Relaxed structures: I41/a HfGeO4(103) on P-3m1 CaCd2Sb2(10-11)

1 cell of HfGeO4(103) on 1 of CaCd2Sb2(10-11), with [010] along [1-210]; the film is strained by −3.7% and −4.1% in the plane and +4.8% along its normal. The learned potential PET-MAD placed the film on the substrate, for up to three pairs of terminations. DFT then relaxed up to 6 Å on each side of the interface, with the rest of the substrate held and the rest of the film rigid, and the same atoms of each slab alone.

The interface (7 Ca, 14 Cd, 14 Ge, 14 Hf, 56 O and 14 Sb atoms), relaxed in r2SCAN+rVV10:
119
Lattice="4.6658 0 0 -2.3329 8.5888 0 0 0 60.48" pbc="T T F"
Cd -0.002 2.027 7.916
Sb 2.329 3.577 8.029
Ca -0.005 5.715 8.602
Sb 2.327 7.912 8.642
Cd 2.328 0.673 9.643
Cd 2.335 3.91 10.881
Sb 0 5.421 11.724
Ca 2.332 7.671 11.996
Sb 2.333 1.3 12.387
Cd 0 2.829 13.098
Cd 0 5.829 14.552
Sb 2.333 7.358 15.263
Ca 2.333 0.985 15.608
Sb 0 3.201 15.953
Cd 2.333 4.73 16.664
Cd 2.333 7.73 18.117
Sb 2.333 0.67 18.828
Ca 0 2.886 19.173
Sb 2.333 5.102 19.518
Cd 0 6.631 20.23
Cd 2.333 1.042 21.683
Sb 0 2.571 22.394
Ca 2.333 4.787 22.739
Sb 0 7.003 23.084
Cd 2.333 8.532 23.795
Cd 0 2.943 25.248
Sb 2.329 4.46 25.985
Ca 0.011 6.725 26.208
Sb 0.006 0.277 26.65
Cd 2.322 1.752 27.263
Cd 2.7 5.394 28.637
Sb 0.169 6.882 29.694
Sb 3.191 2.655 29.877
Cd 0.937 4.222 30.508
Ca 1.056 0.876 31.473
Ge -1.04 6.218 31.991
O 2.46 7.534 32.11
O 2.62 4.799 32.342
O 0.393 3.712 32.638
Ge 3.437 2.999 32.68
O 4.02 1.288 32.776
O 0.186 6.351 33.278
O 1.829 0.584 33.605
Hf 1.298 8.095 33.777
O 2.685 3.207 34.294
Hf 1.203 4.654 34.301
O 2.348 6.378 34.583
Ge 1.305 1.358 35.079
O 0.406 2.848 35.196
O -0.009 0.216 35.426
O -0.275 5.062 35.742
O 0.177 7.68 35.665
Ge -1.159 6.57 35.885
O 2.486 1.533 36.365
Hf 3.635 3.246 36.637
O 2.08 4.608 36.572
Hf 1.202 8.466 37.332
O -1.918 7.084 37.38
O 0 1.599 37.589
Ge 1.318 5.128 38.071
O 0.419 6.626 38.148
O -0.002 4.005 38.317
O 2.508 2.922 38.608
O 2.084 0.303 38.779
Ge 1.185 1.802 38.854
O 2.495 5.325 39.352
O 2.083 8.401 39.539
Hf -1.028 7.04 39.599
Hf 3.53 3.663 40.29
O 0.419 2.302 40.351
O 0.007 5.377 40.537
Ge 3.651 0.314 41.034
O 2.752 1.812 41.112
O -0.002 7.779 41.281
O 2.508 6.697 41.572
O 2.084 4.078 41.743
Ge 1.185 5.576 41.818
O 0.162 0.511 42.316
O -0.25 3.586 42.502
Hf 1.305 2.226 42.562
O 0.419 6.076 43.315
Hf -1.136 7.438 43.254
O 2.34 0.563 43.501
Ge -1.015 4.088 43.998
O 2.752 5.586 44.075
O 2.331 2.965 44.245
O 0.175 1.882 44.536
O 2.084 7.852 44.707
Ge 3.517 0.762 44.782
O 0.163 4.285 45.28
Hf 1.305 6 45.526
O -0.25 7.361 45.466
Hf 1.197 2.623 46.217
O 2.752 1.262 46.279
O 2.34 4.337 46.464
O 0.418 0.774 47.018
Ge -0.993 7.863 46.969
O 2.35 6.753 47.233
O 0.186 5.744 47.482
O -0.279 3.055 47.641
Ge -1.108 4.604 47.694
O 0.152 8.104 48.275
Hf 3.647 1.181 48.454
O 2.021 2.46 48.452
O 2.739 5.029 49.186
Hf 1.237 6.519 49.259
O 2.341 8.261 49.514
Ge 1.262 3.106 49.87
O 0.416 4.645 49.86
O -0.207 2.155 50.15
O -0.129 6.878 50.744
O 2.241 0.878 50.78
Ge -1.37 8.14 51.053
Hf -1.085 5.017 51.216
O 2.21 3.414 51.277
O 2.271 6.505 51.371
Hf 3.584 1.901 51.943
O 0.205 0.46 52.392
O -0.432 3.679 52.574

The slab of P-3m1 CaCd2Sb2(10-11) alone (7 Ca, 14 Cd and 14 Sb atoms), relaxed in r2SCAN+rVV10:
35
Lattice="4.6658 0 0 -2.3329 8.5888 0 0 0 35.84" pbc="T T F"
Cd -0.002 2.027 6.678
Sb 2.329 3.577 6.791
Ca -0.005 5.715 7.364
Sb 2.327 7.912 7.403
Cd 2.328 0.673 8.404
Cd 2.335 3.91 9.642
Sb 0 5.421 10.486
Ca 2.332 7.671 10.757
Sb 2.333 1.3 11.149
Cd 0 2.829 11.86
Cd 0 5.829 13.313
Sb 2.333 7.358 14.024
Ca 2.333 0.985 14.369
Sb 0 3.201 14.714
Cd 2.333 4.73 15.425
Cd 2.333 7.73 16.879
Sb 2.333 0.67 17.59
Ca 0 2.886 17.935
Sb 2.333 5.102 18.28
Cd 0 6.631 18.991
Cd 2.333 1.042 20.444
Sb 0 2.571 21.155
Ca 2.333 4.787 21.5
Sb 0 7.003 21.845
Cd 2.333 8.532 22.556
Cd 0 2.943 24.01
Sb 2.335 4.441 24.708
Ca 0 6.681 25.112
Sb -0.003 0.337 25.38
Cd 2.331 1.856 26.218
Cd 2.333 5.081 27.463
Ca 0 0.013 28.479
Sb 0.002 6.406 28.489
Sb 2.332 2.138 29.087
Cd -0.001 3.68 29.094

The strained slab of I41/a HfGeO4(103) alone (14 Ge, 14 Hf and 56 O atoms), relaxed in r2SCAN+rVV10:
84
Lattice="4.6658 0 0 -2.3329 8.5888 0 0 0 33.6" pbc="T T F"
O 2.476 7.531 6.512
O 2.834 4.62 6.684
O 3.851 1.47 6.96
Ge -1.303 6.227 7.134
O 0.56 3.747 7.343
Ge 3.629 3.112 7.377
O 0.32 6.41 7.716
Hf 1.3 8.338 8.031
O 1.803 0.641 8.123
Hf 1.233 4.64 8.915
O 2.541 6.367 8.904
O 2.834 3.338 8.973
Ge 1.313 1.311 9.622
O 4.581 0.249 9.832
O 0.502 2.851 9.825
O 0.209 7.686 10.133
O -0.224 5.089 10.308
Ge -1.112 6.591 10.389
O 2.479 1.528 10.915
Hf 3.632 3.242 11.146
O 2.137 4.711 11.094
O -1.907 7.146 11.838
Hf 1.186 8.48 11.818
O 0.001 1.597 12.101
Ge 1.321 5.147 12.582
O 0.422 6.645 12.66
O 0.001 4.024 12.829
O 2.511 2.941 13.12
O 2.087 0.323 13.291
Ge 1.188 1.821 13.366
O 2.499 5.344 13.864
Hf -1.024 7.059 14.111
O 2.086 8.42 14.05
Hf 3.534 3.682 14.802
O 0.422 2.321 14.863
O 0.011 5.396 15.049
Ge 3.654 0.333 15.546
O 2.755 1.831 15.623
O 0.001 7.798 15.793
O 2.511 6.716 16.084
O 2.087 4.097 16.255
Ge 1.188 5.595 16.33
O 0.166 0.53 16.828
O -0.247 3.605 17.014
Hf 1.309 2.245 17.074
O 0.422 6.095 17.827
Hf -1.132 7.457 17.766
O 2.344 0.582 18.012
Ge -1.012 4.107 18.51
O 2.755 5.605 18.587
O 2.334 2.984 18.757
O 0.178 1.901 19.048
O 2.087 7.871 19.219
Ge 3.521 0.781 19.294
O 0.166 4.304 19.792
Hf 1.309 6.019 20.038
O -0.247 7.38 19.978
Hf 1.201 2.642 20.729
O 2.755 1.281 20.791
O 2.344 4.356 20.976
O 0.422 0.793 21.53
Ge -0.989 7.882 21.481
O 2.354 6.772 21.745
O 0.19 5.763 21.994
O -0.276 3.075 22.152
Ge -1.104 4.623 22.206
O 0.155 8.123 22.787
Hf 3.651 1.2 22.965
O 2.024 2.479 22.964
O 2.742 5.048 23.698
Hf 1.241 6.539 23.771
O 2.345 8.28 24.026
Ge 1.265 3.125 24.382
O 0.419 4.664 24.372
O -0.204 2.174 24.662
O 2.244 0.897 25.292
O -0.125 6.897 25.256
Ge -1.367 8.159 25.565
Hf -1.082 5.036 25.728
O 2.213 3.433 25.789
O 2.274 6.524 25.882
Hf 3.587 1.92 26.455
O 0.209 0.479 26.903
O -0.429 3.698 27.085

The interface (7 Ca, 14 Cd, 14 Ge, 14 Hf, 56 O and 14 Sb atoms), relaxed in r2SCAN+rVV10:
119
Lattice="4.6658 0 0 -2.3329 8.5888 0 0 0 60.48" pbc="T T F"
Cd -0.002 2.027 7.623
Sb 2.329 3.577 7.736
Ca -0.005 5.715 8.309
Sb 2.327 7.912 8.348
Cd 2.328 0.673 9.35
Cd 2.335 3.91 10.588
Sb 0 5.421 11.431
Ca 2.332 7.671 11.703
Sb 2.333 1.3 12.094
Cd 0 2.829 12.805
Cd 0 5.829 14.258
Sb 2.333 7.358 14.97
Ca 2.333 0.985 15.315
Sb 0 3.201 15.659
Cd 2.333 4.73 16.371
Cd 2.333 7.73 17.824
Sb 2.333 0.67 18.535
Ca 0 2.886 18.88
Sb 2.333 5.102 19.225
Cd 0 6.631 19.936
Cd 2.333 1.042 21.39
Sb 0 2.571 22.101
Ca 2.333 4.787 22.446
Sb 0 7.003 22.791
Cd 2.333 8.532 23.502
Cd 0 2.943 24.955
Sb 2.325 4.45 25.695
Ca 0.006 6.683 26.019
Sb 0.044 0.276 26.395
Cd 2.393 1.772 26.801
Cd 2.231 5.024 28.491
Sb -0.127 6.483 29.234
Sb 2.058 2.068 29.81
Cd -0.064 3.851 30.155
Ca 2.138 8.239 30.557
O -0.277 1.178 32.214
Ge 2.99 2.299 32.237
O -0.894 3.916 32.294
O 2.41 7.259 32.533
O 1.47 4.355 33.202
Hf 3.068 5.562 33.333
O 2.151 1.653 33.682
Hf 0.608 0.309 33.831
O -0.377 7.249 34.026
Ge 0.774 3.668 34.616
O -0.145 2.192 34.716
O -0.462 4.873 34.989
O 2.055 5.984 35.197
O 1.557 8.529 35.324
Ge 0.646 7.019 35.418
O 1.993 3.469 35.88
O 1.575 0.396 36.106
Hf 3.131 1.757 36.191
Hf 3.035 5.133 36.874
O -0.083 6.521 36.934
O -0.5 3.413 37.131
Ge -1.51 8.468 37.606
O 2.258 6.968 37.709
O 4.176 1.018 37.857
O 2.002 2.079 38.156
O 1.578 4.698 38.327
Ge 0.679 3.2 38.401
O -0.343 8.266 38.9
O -0.755 5.19 39.086
Hf 0.8 6.55 39.146
Hf 3.025 1.339 39.837
O -0.087 2.7 39.899
O 1.835 8.214 40.084
Ge 3.145 4.688 40.582
O 2.246 3.19 40.659
O 1.825 5.812 40.828
O -0.331 6.894 41.119
O 1.578 0.924 41.291
Ge -1.654 8.014 41.365
O -0.343 4.491 41.864
O 3.91 1.416 42.05
Hf 0.8 2.776 42.11
Hf 0.692 6.153 42.801
O 2.246 7.514 42.863
O 1.835 4.439 43.048
Ge 3.145 0.914 43.546
O -0.087 8.005 43.623
O 1.825 2.037 43.792
O -0.331 3.119 44.083
Ge 3.012 4.24 44.329
O -0.755 5.738 44.255
O 4.323 0.717 44.828
O 1.577 6.23 45.014
Hf -1.533 7.59 45.074
Hf 0.692 2.378 45.765
O 2.246 3.74 45.827
O 1.835 0.665 46.012
Ge 0.813 5.728 46.509
O -0.087 4.23 46.587
O -0.508 6.852 46.756
O 2.002 7.934 47.047
O 3.906 1.957 47.195
Ge 2.997 0.465 47.297
O 1.986 5.533 47.797
O 1.587 2.364 47.985
Hf 3.122 3.773 48.034
Hf -1.631 7.189 48.713
O -0.084 8.511 48.783
O -0.466 5.495 48.994
Ge 0.857 1.845 49.509
O -0.084 0.344 49.671
O -0.503 2.952 49.669
O 2.039 4.047 49.886
Ge 0.731 5.165 50.22
O 1.779 6.6 50.399
O 1.881 1.695 50.9
Hf 3.244 0.113 51.287
O -0.608 7.281 51.264
Hf 3.151 3.352 51.595
O 0.093 4.55 51.663
Ge 2.749 6.514 52.146
O 3.848 1.705 52.321
O 2.516 4.931 52.739
O 1.763 7.728 52.832

The strained slab of I41/a HfGeO4(103) alone (14 Ge, 14 Hf and 56 O atoms), relaxed in r2SCAN+rVV10:
84
Lattice="4.6658 0 0 -2.3329 8.5888 0 0 0 34.56" pbc="T T F"
O -0.195 1.173 6.909
O -0.988 3.966 7.001
O 2.332 7.204 7.441
Ge 3.468 2.377 7.58
O 1.427 4.37 8.063
Hf 3.045 5.554 8.137
Hf 0.636 0.196 8.464
O 2.162 1.622 8.477
O -0.341 7.205 8.837
O -0.231 2.297 9.337
Ge 0.8 3.745 9.508
O -0.511 4.856 9.85
O 2.032 5.945 10.067
O 1.627 8.555 10.072
Ge 0.679 7.06 10.233
O 1.993 3.41 10.739
O 1.629 0.381 10.941
Hf 3.161 1.719 11.008
Hf 3.074 5.127 11.703
O -0.061 6.539 11.753
O -0.455 3.374 11.935
Ge -1.464 8.435 12.429
O 2.287 6.948 12.541
O 4.21 0.981 12.664
O 2.039 2.053 12.981
Ge 0.715 3.173 13.227
O 1.614 4.672 13.152
O -0.307 8.239 13.725
O -0.719 5.163 13.911
Hf 0.836 6.524 13.971
Hf 3.061 1.312 14.663
O -0.05 2.674 14.724
O 1.871 8.187 14.909
Ge 3.182 4.662 15.407
O 2.282 3.163 15.484
O 1.862 5.785 15.654
O -0.294 6.867 15.945
O 1.615 0.897 16.116
Ge -1.617 7.988 16.191
O -0.307 4.465 16.689
O 3.947 1.389 16.875
Hf 0.836 2.749 16.935
Hf 0.728 6.126 17.626
O 2.283 7.488 17.688
O 1.871 4.413 17.873
Ge 3.182 0.887 18.371
O -0.05 7.978 18.448
O 1.862 2.011 18.617
O -0.294 3.093 18.908
O -0.718 5.712 19.08
Ge 3.048 4.213 19.154
O 4.359 0.69 19.653
O 1.614 6.203 19.839
Hf -1.497 7.564 19.899
Hf 0.728 2.352 20.59
O 2.283 3.713 20.652
O 1.871 0.638 20.837
Ge 0.849 5.702 21.334
O -0.05 4.204 21.412
O -0.471 6.825 21.581
O 2.039 7.907 21.872
O 3.942 1.93 22.02
Ge 3.033 0.439 22.122
O 2.023 5.506 22.622
O 1.624 2.337 22.81
Hf 3.158 3.747 22.859
Hf -1.594 7.163 23.538
O -0.047 8.485 23.608
O -0.429 5.468 23.819
Ge 0.894 1.818 24.334
O -0.048 0.317 24.496
O -0.467 2.925 24.494
O 2.075 4.02 24.711
Ge 0.767 5.139 25.045
O 1.815 6.574 25.224
O 1.917 1.669 25.725
Hf 3.28 0.086 26.113
O -0.571 7.254 26.089
Hf 3.187 3.325 26.42
O 0.129 4.524 26.488
Ge 2.785 6.488 26.972
O 3.885 1.679 27.146
O 2.552 4.904 27.565
O 1.799 7.701 27.657

The interface (7 Ca, 14 Cd, 14 Ge, 14 Hf, 56 O and 14 Sb atoms), relaxed in r2SCAN+rVV10:
119
Lattice="4.6658 0 0 -2.3329 8.5888 0 0 0 57.6" pbc="T T F"
Cd -0.002 2.027 6.576
Sb 2.329 3.577 6.689
Ca -0.005 5.715 7.262
Sb 2.327 7.912 7.301
Cd 2.328 0.673 8.302
Cd 2.335 3.91 9.54
Sb 0 5.421 10.384
Ca 2.332 7.671 10.655
Sb 2.333 1.3 11.047
Cd 0 2.829 11.758
Cd 0 5.829 13.211
Sb 2.333 7.358 13.922
Ca 2.333 0.985 14.267
Sb 0 3.201 14.612
Cd 2.333 4.73 15.323
Cd 2.333 7.73 16.777
Sb 2.333 0.67 17.488
Ca 0 2.886 17.833
Sb 2.333 5.102 18.178
Cd 0 6.631 18.889
Cd 2.333 1.042 20.342
Sb 0 2.571 21.053
Ca 2.333 4.787 21.398
Sb 0 7.003 21.743
Cd 2.333 8.532 22.455
Cd 0 2.943 23.908
Sb 2.348 4.463 24.605
Ca -0.003 6.664 24.984
Sb -0.054 0.277 25.291
Cd 2.269 1.799 25.89
Cd 2.516 4.936 27.433
Sb 0.203 6.346 28.245
Ca 0.072 0.077 28.566
Sb 2.168 2.366 28.693
Cd -0.223 3.625 29.771
O -1.282 8.541 30.57
O 2.961 5.28 30.868
Hf -0.4 6.854 31.072
Hf 2.079 1.48 31.654
O 3.72 2.576 31.737
O 0.917 8.332 31.794
Ge 2.148 4.825 32.34
O 1.314 3.286 32.389
O 0.76 5.873 32.517
O -1.428 6.998 32.919
O 0.705 0.997 33.155
Ge 1.961 8.214 33.216
O 3.292 4.562 33.634
Hf -0.216 2.848 33.788
O 3.027 1.306 33.867
Hf -0.34 6.177 34.589
O 1.246 7.473 34.633
O 0.827 4.482 34.785
Ge 2.118 0.948 35.336
O -1.098 8.021 35.408
O 0.842 2.11 35.547
O 3.309 3.104 35.825
O 2.891 5.731 36.037
Ge 1.984 4.222 36.084
O 3.307 0.706 36.596
O 0.561 6.219 36.782
Hf 2.116 7.579 36.842
Hf -0.325 2.367 37.533
O 1.23 3.729 37.595
O 0.818 0.653 37.78
Ge -0.204 5.717 38.277
O -1.103 4.219 38.355
O -1.524 6.84 38.524
O 0.986 7.923 38.815
O 2.895 1.953 38.986
Ge 1.996 0.454 39.061
O 0.974 5.52 39.559
O 0.561 2.444 39.746
Hf 2.116 3.805 39.806
Hf 2.008 7.182 40.497
O -1.103 8.543 40.558
O 3.151 5.468 40.744
Ge -0.204 1.942 41.241
O 3.563 0.444 41.319
O 3.142 3.066 41.488
O 0.986 4.148 41.779
Ge -0.337 5.269 42.025
O 0.562 6.767 41.95
O 0.974 1.745 42.523
O -1.772 7.259 42.709
Hf 2.116 0.03 42.769
Hf 2.008 3.407 43.461
O -1.103 4.769 43.522
O 3.151 1.694 43.708
Ge 2.129 6.757 44.205
O 1.23 5.259 44.282
O 0.809 7.88 44.452
O 0.986 0.374 44.743
O 0.562 2.993 44.914
Ge -0.337 1.494 44.989
O -1.359 6.56 45.487
O 2.892 3.502 45.73
Hf -0.202 4.835 45.756
Hf -0.322 8.189 46.429
O 3.513 1.058 46.475
O 0.829 6.476 46.662
Ge 2.097 2.945 47.178
O 1.203 1.446 47.259
O 0.784 4.048 47.43
O -1.258 5.19 47.745
O -1.854 7.791 47.757
Ge 2.002 6.246 47.943
O 0.471 8.29 48.605
Hf -0.252 0.993 48.656
O 3.101 2.711 48.664
O 1.51 5.596 49.446
Hf -0.326 4.712 49.564
O 0.647 2.769 49.857
O 0.398 0.093 50.243
Ge -0.328 8.064 50.198
Ge 2.274 2.582 50.426
O -0.517 6.425 50.649
O 2.787 0.978 50.912
O 3.151 3.888 51.058

The strained slab of I41/a HfGeO4(103) alone (14 Ge, 14 Hf and 56 O atoms), relaxed in r2SCAN+rVV10:
84
Lattice="4.6658 0 0 -2.3329 8.5888 0 0 0 33.6" pbc="T T F"
O 1.416 0.013 6.516
O 3.125 5.395 6.707
Hf -0.247 6.833 7.128
O 3.387 2.853 7.711
O 1.107 8.347 7.813
Hf 2.077 1.362 7.863
Ge 2.366 4.489 8.046
O 1.098 5.822 8.317
O 1.124 3.224 8.357
O -1.119 7.083 8.93
O 0.576 0.982 9.218
Ge 2.073 8.023 9.204
O 3.315 4.606 9.583
Hf -0.246 2.859 9.83
O 2.917 1.374 9.894
Hf -0.314 6.117 10.631
O 1.305 7.402 10.632
O 0.84 4.451 10.813
Ge 2.103 0.948 11.386
O -1.06 7.989 11.446
O 0.816 2.093 11.607
O 3.309 3.097 11.857
Ge 1.988 4.21 12.114
O 2.908 5.711 12.071
O 3.319 0.688 12.622
O 0.574 6.201 12.809
Hf 2.129 7.561 12.869
Hf -0.312 2.349 13.56
O 1.243 3.711 13.621
O 0.831 0.636 13.807
Ge -0.191 5.699 14.304
O -1.09 4.201 14.382
O -1.511 6.822 14.551
O 0.999 7.905 14.842
O 2.907 1.935 15.013
Ge 2.008 0.436 15.088
O 0.986 5.502 15.586
O 0.574 2.426 15.773
Hf 2.129 3.787 15.833
Hf 2.021 7.164 16.524
O -1.09 8.525 16.585
O 3.164 5.45 16.771
O 3.576 0.426 17.346
Ge -0.191 1.925 17.268
O 3.155 3.048 17.515
O 0.999 4.13 17.806
O 0.575 6.749 17.977
Ge -0.324 5.251 18.052
O 0.986 1.728 18.55
O -1.759 7.241 18.736
Hf 2.129 0.013 18.796
Hf 2.021 3.389 19.488
O -1.09 4.751 19.549
O 3.164 1.676 19.734
Ge 2.142 6.739 20.232
O 1.243 5.241 20.309
O 0.822 7.862 20.479
O 0.999 0.356 20.77
O 0.575 2.975 20.941
Ge -0.324 1.476 21.015
O -1.347 6.542 21.514
O 2.905 3.484 21.757
Hf -0.189 4.818 21.783
O 3.526 1.04 22.502
Hf -0.309 8.171 22.456
O 0.842 6.458 22.689
Ge 2.11 2.927 23.204
O 1.215 1.428 23.286
O 0.797 4.031 23.457
O -1.245 5.172 23.772
O -1.841 7.773 23.784
Ge 2.015 6.228 23.97
O 0.484 8.272 24.632
Hf -0.239 0.975 24.683
O 3.114 2.693 24.691
O 1.523 5.578 25.473
Hf -0.313 4.694 25.591
O 0.659 2.751 25.884
Ge -0.315 8.046 26.225
O 0.411 0.075 26.27
Ge 2.286 2.564 26.453
O -0.504 6.407 26.676
O 2.799 0.96 26.939
O 3.163 3.87 27.085
